Relaxed point defects in AlTaO4 (Cmmm)

Each is one defect in a periodic cell, named by the atoms that it adds and removes. Nearby atoms may have rearranged, and its site needn't be the most stable one. Unless it was free, the lattice is the bulk crystal's, which may come from another functional.

Al in place of one O atom (Al14O51Ta13, charge +5), loosely relaxed in r2SCAN:
78
Lattice="-6.4966 6.3797 -2.9873 3.2483 3.1899 -8.9618 -3.2483 -9.5696 0" pbc="T T T"
O -3.273 1.899 -10.473
O -3.523 4.227 -10.469
Ta -3.329 6.05 -10.472
O -3.135 -2.009 -10.417
Ta -3.114 -0.042 -10.447
O -6.455 0.727 -10.429
O -1.405 3.226 -9.182
O -2 6.44 -9.062
Al -3.39 -3.201 -9.005
O -1.837 -0.038 -8.965
Al 0.081 0.039 -9.043
O -4.565 6.444 -9.028
O -4.423 -0.025 -8.913
O 1.982 0.087 -8.935
Al -3.26 3.052 -8.933
O -5.139 3.012 -8.83
O 1.219 3.274 -8.789
O -1.122 -3.531 -8.719
Al -6.183 0.094 -8.701
Al -1.629 -4.981 -7.484
O -3.343 -4.473 -7.512
Ta 0.45 -3.011 -7.492
O -3.169 -2.047 -7.485
O -6.509 -1.213 -7.501
O 0.123 -1.208 -7.472
O -0.071 1.183 -7.478
Ta -0.65 2.962 -7.454
O -3.188 4.398 -7.526
Ta -3.281 6.37 -7.476
Ta -3.067 -0.119 -7.41
O -6.569 1.204 -7.373
O -2.859 1.998 -7.441
O -2.138 -6.276 -6.205
O -1.178 -3.507 -6.221
O -4.504 0.007 -6.067
O -5.207 3.158 -6.088
O -5.188 -3.224 -6.019
Al -3.323 -3.189 -5.956
O -4.543 6.353 -5.999
Al -6.509 -0.014 -5.915
O -1.88 -0.034 -5.913
Al 0.011 0.038 -5.92
Al -3.306 3.18 -5.926
O -1.423 3.234 -5.752
Ta -3.071 -6.36 -4.499
O -3.116 -4.389 -4.491
Ta -6.451 -3.25 -4.481
Ta -0.208 -3.199 -4.49
O -3.172 -1.987 -4.528
O -6.412 -1.27 -4.53
O -0.002 -1.271 -4.546
O 0.085 1.236 -4.508
O -3.363 1.96 -4.459
Ta -6.309 3.17 -4.497
O -3.354 4.386 -4.466
O -6.463 5.151 -4.484
Ta -3.354 0.006 -4.444
O -6.415 1.215 -4.423
Al -9.528 -3.123 -3.229
O -4.539 -6.36 -3.07
Al -6.43 -0.154 -3.061
O -8.357 -0.127 -3.122
O -1.918 0.003 -3.059
Al 0.006 0.002 -3.056
O -7.745 -3.254 -2.971
O -5.123 -3.229 -3.02
Al -3.202 -3.182 -2.991
Al -3.215 3.17 -2.978
O -1.952 -6.396 -2.894
O -1.276 -3.198 -2.885
O -4.536 -0.028 -2.921
O -5.197 3.22 -2.849
O -3.281 -8.369 -1.582
Ta -3.402 -6.385 -1.526
O -3.181 -1.96 -1.506
Ta -3.059 0.002 -1.468
O -3.166 1.971 -1.484
O -3.249 -4.45 -1.437

Al in place of one O atom (Al14O51Ta13, charge +4, atomic moments summing to 0.4 μB), loosely relaxed in r2SCAN:
78
Lattice="-6.4966 6.3797 -2.9873 3.2483 3.1899 -8.9618 -3.2483 -9.5696 0" pbc="T T T"
Ta -3.236 0.014 -10.453
O -3.269 1.984 -10.467
Ta -3.376 6.446 -10.484
O -3.233 -1.959 -10.424
O -3.649 4.381 -10.448
O -3.246 8.457 -10.444
O -1.354 3.295 -9.15
Al 0.02 0.031 -9.065
Al -3.437 -3.141 -8.997
O -1.904 0.005 -8.994
O 1.935 0.04 -9.019
Al -3.227 3.162 -8.962
O -2.024 6.353 -9.007
O -4.538 0.057 -8.926
O -4.615 6.407 -8.949
Al -6.374 -0.169 -8.802
O -5.088 3.046 -8.784
O 1.318 3.38 -8.771
O -1.07 -3.424 -8.697
Al -1.564 -4.779 -7.467
O -3.305 -4.413 -7.486
Ta 0.622 -2.88 -7.481
O -3.232 -1.99 -7.486
O 0.04 -1.134 -7.476
O -6.613 1.135 -7.474
O -0.035 1.234 -7.486
O -2.861 2.013 -7.46
O -3.175 4.369 -7.452
Ta -3.318 6.303 -7.469
O -6.521 -1.284 -7.413
Ta -3.126 -0.03 -7.445
Ta -0.548 3.021 -7.448
O -1.994 -6.189 -6.189
O -1.13 -3.406 -6.221
O -4.536 0.047 -6.068
O -5.195 3.112 -6.079
O -5.227 -3.233 -5.982
O -4.582 6.342 -5.969
Al -3.385 -3.133 -5.947
Al -6.498 -0.046 -5.946
O -1.932 -0.009 -5.927
Al -0.041 0.029 -5.9
Al -3.282 3.185 -5.913
O -1.366 3.244 -5.772
O -6.506 5.092 -4.554
Ta -3.041 -6.332 -4.471
O -3.148 -4.368 -4.505
Ta -0.167 -3.261 -4.504
Ta -6.503 -3.203 -4.466
O -3.246 -1.961 -4.5
O -0.048 -1.287 -4.537
O -6.375 -1.247 -4.493
Ta -3.384 0.022 -4.46
O -6.407 1.181 -4.477
O 0.068 1.255 -4.509
O -3.322 1.974 -4.459
Ta -6.354 3.107 -4.513
O -3.35 4.406 -4.443
O -8.323 -0.091 -3.168
Al -6.433 6.207 -3.154
O -4.514 -6.347 -3.072
O -1.931 0.02 -3.075
O -5.187 -3.209 -2.983
Al -3.24 -3.188 -2.974
O -7.841 -3.147 -2.968
Al -6.427 -0.049 -3.022
Al -0.007 -0.027 -3.047
Al -3.217 3.203 -2.98
O -1.939 -6.423 -2.882
O -1.298 -3.254 -2.925
O -4.519 0.055 -2.879
O -5.213 3.148 -2.886
O -3.332 -8.419 -1.513
Ta -3.401 -6.44 -1.485
O -3.3 -4.455 -1.459
O -3.184 -1.919 -1.493
Ta -3.03 0.053 -1.48
O -3.113 2.025 -1.462

Al in place of one Ta atom (Al14O52Ta12, charge -1, atomic moments summing to 0.9 μB), loosely relaxed in r2SCAN:
78
Lattice="-6.4966 6.3797 -2.9873 3.2483 3.1899 -8.9618 -3.2483 -9.5696 0" pbc="T T T"
O -3.255 -1.91 -10.456
Al -3.249 -0.003 -10.455
O -3.242 1.904 -10.456
O -3.252 4.384 -10.464
O -3.266 8.332 -10.463
Ta -3.262 6.365 -10.396
O -1.311 -3.18 -8.971
Al -3.255 -3.144 -8.98
Al -6.456 -0.012 -8.98
O -4.551 0 -9.028
O -1.944 -0.004 -9.024
Al -0.04 0.005 -8.972
O 1.929 -0.013 -8.951
Al -3.242 3.142 -8.985
O -5.185 3.177 -8.967
O -1.306 3.189 -8.975
O 1.319 3.197 -8.973
O -1.937 6.373 -8.953
O -4.566 6.368 -8.946
Ta -3.249 -0.001 -7.629
O -0.023 -5.161 -7.472
O -3.245 -4.406 -7.464
Ta -0.014 -3.196 -7.454
O -3.253 -1.967 -7.452
O -6.487 -1.23 -7.489
O -0.009 -1.224 -7.474
O -6.491 1.214 -7.479
O -0.004 1.222 -7.47
O -3.246 1.966 -7.453
Ta 0.014 3.199 -7.505
O -3.25 4.4 -7.486
Ta -6.497 3.185 -7.448
Ta -3.251 6.365 -7.366
O -1.933 -6.381 -5.976
O -5.181 -3.199 -5.95
Al -3.261 -3.183 -5.965
O -1.319 -3.189 -5.965
Al -6.484 -0.013 -5.986
O -4.564 0.004 -5.999
O -1.931 -0.002 -5.997
Al -0.007 -0.001 -5.979
O -5.187 3.181 -5.968
Al -3.248 3.187 -5.974
O -1.309 3.193 -5.981
O -4.566 6.375 -5.951
Ta -3.247 0.009 -4.581
Ta -3.248 -6.38 -4.504
O -3.254 -4.409 -4.47
O -3.259 -1.966 -4.461
O -6.492 -1.228 -4.497
O 0.002 -1.226 -4.483
O -6.5 1.21 -4.486
O -0.001 1.22 -4.478
O -3.247 1.974 -4.463
O -3.251 4.409 -4.496
O -6.492 5.152 -4.478
Ta -6.511 3.174 -4.444
Ta -6.494 -3.194 -4.321
O -4.559 -6.373 -2.983
O -1.93 -6.386 -2.997
Al -9.704 -3.201 -2.977
Al -3.289 -3.183 -2.97
O -1.314 -3.194 -2.986
Al -6.49 -0.052 -2.97
O -8.434 -0.016 -2.977
O -4.561 0.001 -2.996
O -1.929 0.006 -3.004
Al 0.007 -0.006 -2.983
O -5.19 3.184 -2.975
Al -3.253 3.232 -2.965
O -7.801 -3.191 -2.926
O -5.194 -3.196 -2.92
Ta -3.233 0.009 -1.555
O -3.239 -8.351 -1.488
Ta -3.235 -6.379 -1.508
O -3.225 -4.415 -1.49
O -3.23 -1.959 -1.487
O -3.245 1.99 -1.485

Ta in place of one O atom (Al13O51Ta14, charge +1, atomic moments summing to 1.5 μB), loosely relaxed in r2SCAN:
78
Lattice="-6.4966 6.3797 -2.9873 3.2483 3.1899 -8.9618 -3.2483 -9.5696 0" pbc="T T T"
O -3.365 -1.977 -10.556
O -3.123 8.351 -10.558
Ta -3.1 0.137 -10.52
O -3.27 2.017 -10.481
O -3.302 4.387 -10.458
Ta -3.341 6.273 -10.297
Al -0.33 -6.078 -8.986
Al -3.277 -3.219 -8.959
O -1.316 -3.127 -8.999
Al -6.47 0.032 -8.968
O -4.564 0.033 -8.995
O -5.186 3.175 -8.984
O -1.386 3.198 -8.995
O 1.195 3.173 -8.956
O -1.933 6.339 -8.986
O -1.844 -0.077 -8.919
Al 0.015 0.029 -8.928
O 1.915 0.03 -8.914
Al -3.291 3.182 -8.916
O -4.616 6.405 -8.918
Ta -3.269 -0.038 -7.576
O -0.072 -5.128 -7.463
O -3.202 -4.428 -7.486
Ta -0.058 -3.122 -7.464
O -3.248 -1.99 -7.489
O -6.467 -1.226 -7.508
O -6.505 1.231 -7.477
O -3.246 1.957 -7.454
Ta -6.416 3.215 -7.451
Ta -0.148 3.191 -7.482
O -3.296 4.396 -7.452
O 0.044 -1.2 -7.439
O -0.034 1.238 -7.446
Ta -3.224 6.371 -7.307
O -1.935 -6.427 -6.046
O -5.059 -3.26 -6.003
Al -3.197 -3.216 -5.986
Al -6.47 -0.006 -6.032
O -4.564 -0.013 -5.972
O -1.924 -0.023 -6.003
Al -3.278 3.155 -5.96
O -4.602 6.404 -5.964
O -1.29 -3.158 -5.948
Al -0.026 0.03 -5.946
O -5.198 3.169 -5.907
O -1.338 3.253 -5.916
Ta -3.209 -0.054 -4.569
Ta -3.144 -6.37 -4.515
O -3.151 -4.424 -4.484
O -3.198 -1.979 -4.498
O -6.52 -1.182 -4.465
O 0.004 -1.215 -4.457
O -6.568 1.188 -4.511
O -0.036 1.236 -4.472
O -3.18 1.94 -4.497
Ta -6.375 -3.067 -4.418
Ta -6.613 3.083 -4.448
O -3.375 4.397 -4.353
O -6.407 5.169 -4.372
O -1.898 -6.414 -2.987
O -4.504 -6.327 -3.004
O -4.985 -3.15 -2.979
Al -3.174 -3.188 -3.013
O -1.301 -3.156 -3.004
O -8.446 -0.012 -2.968
Al -6.525 0.012 -3.001
O -4.597 0.009 -3.029
O -1.946 -0.034 -2.965
Al 0.019 0.04 -2.993
O -5.204 2.982 -3.007
Al -3.053 2.963 -2.992
Ta -4.815 5.037 -2.969
Ta -3.325 -0.043 -1.571
O -3.343 -8.302 -1.526
Ta -3.201 -6.307 -1.513
O -3.15 -4.384 -1.486
O -3.225 -1.965 -1.457
O -3.191 1.948 -1.47

Ta in place of one O atom (Al13O51Ta14, charge +3), loosely relaxed in r2SCAN:
78
Lattice="-6.4966 6.3797 -2.9873 3.2483 3.1899 -8.9618 -3.2483 -9.5696 0" pbc="T T T"
Ta -2.412 0.157 -10.475
O -3.114 1.93 -10.504
O -3.343 4.327 -10.465
O -3.311 8.332 -10.478
O -3.031 -1.921 -10.374
Ta -3.622 6.184 -10.363
O -4.437 -0.145 -9.345
O -2.038 6.359 -9.06
Al -6.576 0.024 -8.974
Al -3.287 3.136 -8.958
O -1.378 3.2 -8.975
O 1.195 3.182 -9.017
Al -3.244 -3.24 -8.938
O -1.289 -3.182 -8.937
Al 0.061 0.012 -8.883
O -5.187 3.141 -8.938
O -4.623 6.388 -8.781
O -1.801 -0.08 -8.648
Ta -3.459 -0.105 -7.617
O -3.318 1.874 -7.569
O -0.016 -5.168 -7.521
O -3.264 -4.428 -7.481
Ta 0.07 -3.186 -7.475
O -3.37 -2.029 -7.471
O -6.401 -1.21 -7.498
O -6.469 1.219 -7.509
Ta -0.095 3.18 -7.495
O -3.233 4.367 -7.475
O 0.225 -1.209 -7.432
O 0.076 1.23 -7.434
Ta -3.112 6.354 -7.373
Al -3.26 3.015 -6.153
O -1.959 -0.005 -6.078
O -1.949 -6.391 -6.032
Al -3.251 -3.231 -5.982
O -1.291 -3.157 -6.044
Al -6.485 0.032 -5.999
O -4.565 -0.012 -5.951
O -5.156 3.225 -6.027
O -1.353 3.216 -5.956
O -4.563 6.381 -5.988
O -5.19 -3.296 -5.866
Al -0.05 0.014 -5.948
Ta -3.136 -0.034 -4.592
Ta -3.184 -6.378 -4.512
O -3.098 -4.417 -4.521
Ta -0.077 -3.167 -4.493
O -3.125 -1.958 -4.535
O -6.57 -1.178 -4.456
O -0.062 -1.219 -4.466
O -0.053 1.232 -4.48
O -6.453 1.27 -4.489
O -3.241 2.027 -4.549
Ta -6.333 3.211 -4.465
Ta -6.634 -3.076 -4.36
O -6.434 5.193 -4.365
O -3.631 4.549 -3.934
O -4.978 -3.146 -3.277
Al -3.127 -3.191 -3.083
O -4.577 0.049 -3.08
O -4.534 -6.326 -3.049
O -1.924 -6.341 -2.975
O -8.419 0.021 -3.05
Al -6.483 0.019 -3.046
Al 0.031 0.026 -3.023
Al -3.08 3.01 -3.022
O -1.266 -3.168 -2.904
O -1.968 -0.033 -2.945
O -5.254 3.171 -2.755
Ta -7.97 -4.434 -2.233
O -3.335 -8.278 -1.596
Ta -3.381 0.018 -1.578
Ta -3.265 -6.311 -1.508
O -3.427 -4.338 -1.506
O -3.524 -2 -1.487
O -3.242 1.985 -1.496
O -1.333 -3.172 -0.099
Al -0.284 0.236 -0.146

Ta in place of one O atom (Al13O51Ta14, charge +5), loosely relaxed in r2SCAN:
78
Lattice="-6.4966 6.3797 -2.9873 3.2483 3.1899 -8.9618 -3.2483 -9.5696 0" pbc="T T T"
O -5.194 3.085 -11.827
O -5.374 -0.5 -11.391
O -3.318 -2.05 -10.554
Ta -3.46 -0.091 -10.582
O -3.348 1.847 -10.451
O -3.246 4.278 -10.431
Ta -3.153 6.089 -10.393
O -1.268 -3.161 -9.056
O -4.523 6.446 -9.054
Al -3.257 -3.221 -8.966
O -1.988 -0.054 -9.045
O -5.21 3.179 -9.02
Al -0.325 -5.908 -8.889
O -4.671 -0.082 -8.902
Al -0.073 0.062 -8.882
Al -3.3 3.06 -8.9
O 1.252 3.132 -8.944
O -1.377 3.155 -8.935
O -1.962 6.401 -8.937
O 1.886 0.142 -8.712
Al -6.531 0.23 -8.707
Ta -3.222 -0.069 -7.572
O -3.122 -4.433 -7.499
O -3.126 -2.003 -7.497
Ta -0.065 3.193 -7.455
O -3.401 4.371 -7.454
Ta -0.189 -3.098 -7.387
O -6.594 -1.227 -7.424
O -0.052 -1.191 -7.443
O -0.106 1.235 -7.419
O -3.31 1.925 -7.413
Ta -6.243 3.303 -7.38
Ta -3.396 6.372 -7.389
O -0.191 -5.122 -7.289
O -6.441 1.326 -7.296
O -5.04 -3.247 -6.296
Al -3.156 -3.214 -6.038
Al -6.468 -0.034 -5.959
O -4.605 -0.023 -6.005
Al -0.03 0.049 -5.968
Al -3.197 3.109 -5.976
O -1.923 -6.406 -5.946
O -1.991 -0.064 -5.917
O -1.314 3.185 -5.947
O -1.288 -3.102 -5.804
O -5.254 3.337 -5.681
O -4.355 6.22 -5.647
Ta -3.354 0.02 -4.556
Ta -3.22 -6.366 -4.472
O -3.439 -4.379 -4.488
Ta -5.666 -3.061 -4.475
O -3.61 -2.029 -4.461
O 0.118 -1.134 -4.457
O -0.031 1.243 -4.452
Ta -7.088 2.964 -4.452
O -3.036 4.369 -4.465
O -6.405 -1.298 -4.445
O -6.594 1.155 -4.405
O -3.266 1.964 -4.419
Ta -4.845 5.028 -4.086
O -1.37 -3.119 -3.179
O -5.37 3.301 -3.105
O -1.879 -6.369 -3.012
Al -3.202 -3.172 -2.959
O -4.649 -0.028 -2.956
O -2.06 -0.026 -3.011
Al -0.25 0.068 -3.04
O -4.441 -6.369 -2.886
Al -6.539 -0.166 -2.94
Al -2.985 3.009 -2.891
O -5.027 -3.278 -2.692
O -0.2 -1.249 -1.659
O -3.197 -8.353 -1.517
Ta -3.371 -0.067 -1.518
O -3.265 1.914 -1.451
Ta -3.059 -6.338 -1.447
O -2.776 -4.34 -1.43
O -3.16 -1.994 -1.442

Ta in place of one O atom (Al13O51Ta14, charge +7), loosely relaxed in r2SCAN:
78
Lattice="-6.4966 6.3797 -2.9873 3.2483 3.1899 -8.9618 -3.2483 -9.5696 0" pbc="T T T"
Ta -3.056 -0.013 -10.46
O -3.257 1.918 -10.483
Ta -3.399 6.077 -10.468
O -3.208 -1.97 -10.42
O -6.472 0.284 -10.399
O -3.676 4.244 -10.449
O -1.46 3.263 -9.207
Al -3.537 -3.138 -9.052
Al 0.083 0.068 -9.069
O -2.088 6.464 -9.052
O -1.8 -0.049 -8.965
O 1.966 0.114 -8.968
O -4.619 6.492 -9.014
O -4.342 0.01 -8.895
Al -3.28 3.04 -8.935
O -5.109 2.972 -8.799
O 1.186 3.261 -8.845
O -0.972 -3.527 -8.67
Al -6.062 -0.031 -8.626
Ta -1.614 -5.008 -7.463
O -3.466 -4.506 -7.548
Ta 0.616 -2.869 -7.478
O -3.165 -2.092 -7.476
O 0.109 -1.124 -7.463
O -0.09 1.207 -7.485
O -3.213 4.377 -7.511
O -6.483 -1.262 -7.433
Ta -3.007 -0.15 -7.417
O -6.582 1.17 -7.426
O -2.797 1.997 -7.438
Ta -0.831 2.906 -7.437
Ta -3.39 6.331 -7.447
O -2.277 -6.33 -6.201
O -1.046 -3.483 -6.25
O -4.485 0.022 -6.12
O -5.21 3.124 -6.096
O -5.223 -3.262 -6.047
O -4.588 6.355 -5.955
Al -3.439 -3.101 -5.885
Al -6.518 -0.032 -5.932
O -1.883 -0.016 -5.873
Al -0.014 0.064 -5.889
Al -3.356 3.205 -5.889
O -1.51 3.263 -5.697
O -6.382 -1.279 -4.55
O -0.008 -1.284 -4.558
Ta -3.178 -6.355 -4.451
O -3.098 -4.371 -4.541
Ta -6.437 -3.247 -4.493
O -3.22 -1.953 -4.494
Ta -3.386 0.046 -4.484
O -6.415 1.199 -4.45
O 0.051 1.253 -4.483
Ta -6.314 3.133 -4.481
O -6.456 5.108 -4.544
Ta -0.169 -3.217 -4.446
O -3.407 1.982 -4.431
O -3.414 4.397 -4.433
Al -6.196 6.33 -3.286
O -8.304 -0.134 -3.154
Al -6.426 -0.171 -3.091
O -1.956 0.027 -3.073
O -4.565 -6.34 -3.033
O -5.098 -3.252 -3.037
O -7.701 -3.201 -2.965
Al -3.182 -3.169 -2.991
Al -0.044 -0.009 -3.048
Al -3.248 3.193 -2.951
O -1.959 -6.401 -2.906
O -1.277 -3.222 -2.878
O -4.568 0.012 -2.922
O -5.236 3.205 -2.813
O -3.297 -8.387 -1.543
Ta -3.336 -6.394 -1.524
O -3.203 -1.939 -1.516
Ta -3.136 0.019 -1.531
O -3.238 -4.459 -1.426
O -3.187 2.002 -1.44

Ta in place of one O atom (Al13O51Ta14, charge -1), loosely relaxed in r2SCAN:
78
Lattice="-6.4966 6.3797 -2.9873 3.2483 3.1899 -8.9618 -3.2483 -9.5696 0" pbc="T T T"
Ta -3.17 0.109 -10.585
Ta -3.255 6.335 -10.586
O -3.297 -1.991 -10.542
O -3.285 2.006 -10.473
O -3.135 8.372 -10.462
O -3.298 4.381 -10.419
Al -0.233 -6.089 -8.969
O -1.305 -3.135 -8.953
Al -6.479 0.041 -8.955
O -4.59 0.049 -8.969
O 1.766 0.02 -8.956
O -1.348 3.215 -8.979
O -1.843 6.349 -8.973
O -4.649 6.404 -8.963
Al -3.22 -3.217 -8.946
O -1.914 -0.059 -8.941
Al -0.045 0.02 -8.942
O 1.258 3.125 -8.945
O -5.196 3.186 -8.918
Al -3.295 3.211 -8.932
Ta -3.236 6.387 -7.659
Ta -3.281 -0.018 -7.58
O -0.087 -5.108 -7.452
O -3.182 -4.428 -7.472
O -3.253 -1.979 -7.468
O -6.475 -1.211 -7.458
O -0.025 -1.203 -7.456
O -6.531 1.239 -7.472
O -3.21 1.966 -7.466
Ta -0.094 3.185 -7.465
O -3.263 4.42 -7.451
O -0.087 1.237 -7.448
Ta -0.016 -3.12 -7.328
Ta -6.51 3.217 -7.265
O -1.929 -6.431 -6.012
O -5.13 -3.268 -6.037
Al -3.235 -3.215 -5.992
Al -6.49 0.045 -5.991
O -4.572 0.011 -5.959
O -1.929 -0.048 -5.994
Al -0.016 0.017 -5.964
O -5.119 3.156 -5.953
Al -3.246 3.178 -5.977
O -4.552 6.434 -5.999
O -1.323 -3.155 -5.922
O -1.313 3.258 -5.932
Ta -6.445 -3.06 -4.623
Ta -3.211 -0.048 -4.568
Ta -3.157 -6.373 -4.471
O -3.207 -4.421 -4.49
O -3.259 -1.985 -4.498
O 0.003 -1.213 -4.455
O -6.543 1.199 -4.49
O -0.034 1.23 -4.476
O -3.096 1.925 -4.529
O -6.511 -1.182 -4.437
O -3.359 4.406 -4.406
O -6.383 5.208 -4.439
Ta -6.486 3.161 -4.299
O -5.123 -3.147 -3.065
O -4.506 -6.361 -3
O -1.915 -6.391 -2.963
Al -3.244 -3.189 -3.007
O -1.935 -0.057 -2.968
O -8.442 0.012 -2.954
O -4.568 0.024 -3.009
Al 0.03 0.038 -3
Al -6.514 0.059 -2.977
O -4.935 2.802 -2.964
Al -3.039 2.895 -2.979
O -1.387 -3.154 -2.95
Ta -4.812 4.911 -2.949
O -3.308 -8.298 -1.527
O -3.287 -4.391 -1.525
O -3.329 -1.974 -1.481
Ta -3.291 -0.049 -1.544
Ta -3.225 -6.302 -1.421
O -3.089 1.915 -1.422

Ta in place of one O atom (Al13O51Ta14, charge +2, atomic moments summing to 2.2 μB), loosely relaxed in r2SCAN:
78
Lattice="-6.4966 6.3797 -2.9873 3.2483 3.1899 -8.9618 -3.2483 -9.5696 0" pbc="T T T"
O -3.376 -1.969 -10.568
Ta -3.067 0.134 -10.511
O -3.273 2.003 -10.486
O -3.306 4.374 -10.454
O -3.115 8.344 -10.543
Ta -3.377 6.257 -10.34
Al -0.359 -6.068 -8.97
Al -3.288 -3.227 -8.959
O -1.321 -3.128 -9.004
Al -6.464 0.034 -8.968
O -4.553 0.039 -8.993
O -5.182 3.175 -8.995
O -1.393 3.194 -8.992
O 1.184 3.165 -8.954
O -1.964 6.333 -8.999
O -1.854 -0.084 -8.906
Al 0.005 0.032 -8.929
O 1.909 0.035 -8.934
Al -3.29 3.173 -8.907
O -4.599 6.401 -8.907
Ta -3.291 -0.041 -7.559
O -0.072 -5.127 -7.457
O -3.21 -4.431 -7.487
Ta -0.067 -3.119 -7.488
O -3.265 -1.997 -7.492
O -6.455 -1.227 -7.502
O -6.5 1.235 -7.472
O -3.253 1.954 -7.451
Ta -6.398 3.219 -7.484
Ta -0.156 3.187 -7.477
O 0.055 -1.199 -7.436
O -0.032 1.234 -7.443
O -3.297 4.399 -7.446
Ta -3.208 6.371 -7.352
O -1.936 -6.427 -6.045
O -5.072 -3.276 -5.995
Al -3.19 -3.22 -5.989
Al -6.466 -0.003 -6.039
O -4.562 -0.016 -5.959
O -1.925 -0.027 -5.999
Al -3.284 3.149 -5.96
O -4.547 6.421 -5.965
O -1.283 -3.15 -5.948
Al -0.029 0.032 -5.944
O -5.21 3.163 -5.902
O -1.342 3.251 -5.911
Ta -3.19 -0.047 -4.556
Ta -3.139 -6.371 -4.526
O -3.146 -4.423 -4.486
O -3.209 -1.978 -4.503
O -6.522 -1.181 -4.461
O -6.552 1.185 -4.496
O -0.023 1.233 -4.466
O -3.19 1.95 -4.49
Ta -6.631 3.068 -4.488
Ta -6.365 -3.055 -4.43
O 0.022 -1.212 -4.441
O -3.392 4.413 -4.352
O -6.367 5.165 -4.355
O -1.894 -6.409 -2.985
O -4.499 -6.333 -2.998
O -4.986 -3.16 -2.998
Al -3.173 -3.187 -3.02
O -1.306 -3.146 -3.01
O -8.444 -0.007 -2.968
Al -6.522 0.005 -2.993
O -4.596 0.007 -3.027
O -1.943 -0.034 -2.955
Al 0.033 0.048 -2.996
O -5.227 3.024 -2.982
Al -3.052 2.972 -2.989
Ta -4.824 5.053 -2.962
Ta -3.331 -0.038 -1.56
O -3.306 -8.318 -1.513
Ta -3.198 -6.308 -1.518
O -3.153 -4.386 -1.487
O -3.246 -1.968 -1.466
O -3.203 1.954 -1.472

Ta in place of one O atom (Al13O51Ta14, charge +4, atomic moments summing to 0.7 μB), loosely relaxed in r2SCAN:
78
Lattice="-6.4966 6.3797 -2.9873 3.2483 3.1899 -8.9618 -3.2483 -9.5696 0" pbc="T T T"
Ta -4.742 -1.283 -11.163
Ta -2.45 0.214 -10.486
O -3.142 1.96 -10.506
O -3.351 4.341 -10.467
O -3.069 -1.953 -10.391
Ta -3.715 6.177 -10.395
O -3.334 8.327 -10.448
O -4.425 -0.145 -9.356
Al 2.875 3.422 -9.076
O -2.054 6.372 -9.1
Al -6.59 0.028 -8.967
O -1.402 3.202 -8.982
O 1.147 3.154 -9.01
Al -3.222 -3.252 -8.94
O -1.276 -3.172 -8.928
Al 0.042 0.013 -8.905
O -5.19 3.148 -8.925
Al -3.298 3.158 -8.944
O -1.815 -0.116 -8.683
O -4.622 6.402 -8.749
Ta -3.461 -0.111 -7.607
O -3.316 1.872 -7.573
O 0.019 -5.181 -7.541
O -3.274 -4.434 -7.486
Ta 0.101 -3.184 -7.482
O -3.388 -2.039 -7.482
O -6.379 -1.201 -7.494
O -6.483 1.229 -7.505
Ta -0.152 3.172 -7.482
O -3.219 4.375 -7.465
O 0.315 -1.189 -7.44
O 0.06 1.224 -7.436
Ta -3.08 6.361 -7.442
O -1.282 -3.14 -6.074
O -1.961 -0.022 -6.098
Al -3.27 3.009 -6.147
O -1.961 -6.388 -6.048
Al -3.23 -3.232 -5.987
Al -6.473 0.023 -6
O -5.161 3.236 -6.037
O -4.538 6.384 -6.005
O -5.182 -3.292 -5.857
O -4.553 -0.012 -5.944
Al -0.051 0.023 -5.94
O -1.364 3.221 -5.93
Ta -3.115 -0.04 -4.581
Ta -3.158 -6.371 -4.507
O -3.07 -4.411 -4.518
Ta -0.098 -3.156 -4.498
O -3.122 -1.962 -4.534
O -0.064 -1.21 -4.455
O -0.061 1.239 -4.478
O -6.443 1.273 -4.484
O -3.245 2.024 -4.543
Ta -6.323 3.199 -4.476
Ta -6.58 -3.109 -4.446
O -6.566 -1.202 -4.446
O -6.302 5.221 -4.216
O -3.646 4.551 -3.932
O -4.979 -3.181 -3.266
Al -3.13 -3.195 -3.073
O -8.407 0.016 -3.053
Al -6.482 0.019 -3.054
O -4.578 0.042 -3.094
O -1.909 -6.362 -2.972
O -4.519 -6.326 -3.044
Al 0.054 0.056 -3.023
Al -3.058 3.011 -3.023
O -1.26 -3.117 -2.881
O -1.961 -0.053 -2.922
O -5.296 3.17 -2.744
O -3.317 -8.301 -1.563
Ta -3.402 0.02 -1.579
Ta -3.256 -6.309 -1.508
O -3.368 -4.355 -1.511
O -3.584 -2.011 -1.49
O -3.238 1.976 -1.501
O -1.356 -3.135 -0.145
